Relaxed structures: R-3c LaAlO3(01-12) on Pa-3 FeS2(100)

1 cell of LaAlO3(01-12) on 1 of FeS2(100), with [01-1-1] along [010]; the film is strained by +0.9% and +0.7% in the plane and −0.4% along its normal. The learned potential PET-MAD placed the film on the substrate, for up to three pairs of terminations. DFT then relaxed up to 6 Å on each side of the interface, with the rest of the substrate held and the rest of the film rigid, and the same atoms of each slab alone.

The interface (10 Al, 18 Fe, 10 La, 30 O and 36 S atoms), relaxed in r2SCAN+rVV10:
104
Lattice="5.3892 0 0 0 5.3892 0 0 0 57.6" pbc="T T F"
S 4.743 2.061 7.269
S 3.337 4.755 7.272
Fe 5.34 0.066 7.989
Fe 2.745 2.758 7.989
S 2.064 0.661 8.408
S 0.63 3.357 8.406
S 4.77 0.629 9.94
S 3.316 3.322 9.94
Fe 5.384 2.689 10.552
Fe 2.704 5.382 10.553
S 2.068 2.064 11.168
S 0.629 4.759 11.168
S 4.77 2.075 12.612
S 3.314 4.77 12.612
Fe 0 0 13.231
Fe 2.695 2.695 13.231
S 2.075 0.619 13.85
S 0.619 3.314 13.85
S 4.77 0.619 15.306
S 3.314 3.314 15.306
Fe 2.695 0 15.926
Fe 0 2.695 15.926
S 2.075 2.075 16.545
S 0.619 4.77 16.545
S 4.77 2.075 18.001
S 3.314 4.77 18.001
Fe 0 0 18.62
Fe 2.695 2.695 18.62
S 2.075 0.619 19.239
S 0.619 3.314 19.239
S 4.77 0.619 20.696
S 3.314 3.314 20.696
Fe 2.695 0 21.315
Fe 0 2.695 21.315
S 2.075 2.075 21.934
S 0.619 4.77 21.934
S 4.77 2.075 23.39
S 3.314 4.77 23.39
Fe 0 0 24.009
Fe 2.695 2.695 24.009
S 2.075 0.619 24.628
S 0.619 3.314 24.628
S 4.767 0.628 26.065
S 3.318 3.315 26.086
Fe 0.005 2.699 26.707
Fe 2.698 5.388 26.697
S 2.086 2.097 27.348
S 0.623 4.758 27.284
S 4.787 2.071 28.841
S 3.342 4.736 28.807
Fe 0.057 5.364 29.233
Fe 2.717 2.651 29.464
S 1.954 0.69 29.908
S 0.673 3.408 30.019
O 3.479 2.571 31.433
La 3.641 4.801 31.836
O 4.947 0.824 33.263
Al 3.566 2.203 33.307
O 2.269 0.814 33.351
O 4.953 3.638 33.526
O 2.249 3.664 33.573
Al 0.905 4.975 33.609
La 0.879 2.27 35.215
O 3.634 2.091 35.259
La 3.583 4.957 35.371
O 0.855 5.131 35.376
O 2.19 3.544 37.046
O 4.884 3.655 37.108
Al 3.592 2.256 37.182
Al 0.896 4.955 37.218
O 2.303 0.854 37.289
O 4.993 0.97 37.329
La 0.903 2.261 39.076
O 3.562 2.418 39.078
O 0.932 4.796 39.077
La 3.594 4.952 39.077
O 4.886 0.851 40.827
O 2.193 0.971 40.867
Al 3.6 2.259 40.958
Al 0.905 4.954 40.958
O 5.008 3.549 41.051
O 2.309 3.665 41.091
O 3.636 2.102 42.839
La 0.909 2.258 42.839
La 3.607 4.956 42.839
O 0.878 5.113 42.84
O 2.202 3.545 44.589
O 4.898 3.665 44.629
Al 3.61 2.26 44.721
Al 0.915 4.954 44.721
O 2.323 0.854 44.813
O 5.014 0.97 44.853
O 0.938 4.764 46.532
La 3.624 4.951 46.559
La 0.929 2.239 46.693
O 3.584 2.428 46.661
Al 0.925 4.921 48.292
O 4.961 0.838 48.357
O 2.248 0.858 48.383
Al 3.613 2.366 48.612
O 2.291 3.733 48.635
O 4.959 3.71 48.612
La 3.619 5.227 50.121
O 3.629 1.94 50.392

The strained slab of R-3c LaAlO3(01-12) alone (10 Al, 10 La and 30 O atoms), relaxed in r2SCAN+rVV10:
50
Lattice="5.3892 0 0 0 5.3892 0 0 0 32" pbc="T T F"
O 3.569 2.632 6.556
La 3.577 4.764 6.835
O 2.242 0.819 8.327
O 4.914 0.804 8.297
Al 3.588 2.201 8.331
O 2.23 3.689 8.608
O 4.951 3.675 8.581
Al 0.884 4.998 8.66
O 3.615 2.099 10.284
La 0.884 2.297 10.257
La 3.578 4.973 10.392
O 0.866 5.173 10.421
O 2.185 3.563 12.082
O 4.881 3.675 12.131
Al 3.588 2.274 12.217
O 2.3 0.877 12.327
Al 0.894 4.981 12.256
O 4.99 0.993 12.367
La 0.9 2.284 14.114
O 3.559 2.441 14.116
O 0.929 4.819 14.114
La 3.591 4.975 14.115
O 4.883 0.874 15.864
O 2.19 0.994 15.905
Al 3.597 2.282 15.996
Al 0.902 4.977 15.996
O 5.005 3.571 16.089
O 2.306 3.688 16.129
O 3.633 2.125 17.877
La 0.906 2.281 17.877
La 3.604 4.978 17.876
O 0.875 5.136 17.878
O 2.199 3.568 19.627
O 4.895 3.688 19.667
Al 3.607 2.283 19.759
Al 0.912 4.977 19.759
O 2.32 0.877 19.851
O 5.011 0.993 19.891
O 0.935 4.787 21.57
La 3.621 4.974 21.597
La 0.926 2.262 21.73
O 3.581 2.451 21.699
Al 0.922 4.944 23.33
O 2.244 0.881 23.421
O 4.958 0.861 23.395
Al 3.61 2.389 23.65
O 4.956 3.733 23.65
O 2.288 3.756 23.673
La 3.616 5.25 25.159
O 3.626 1.963 25.43
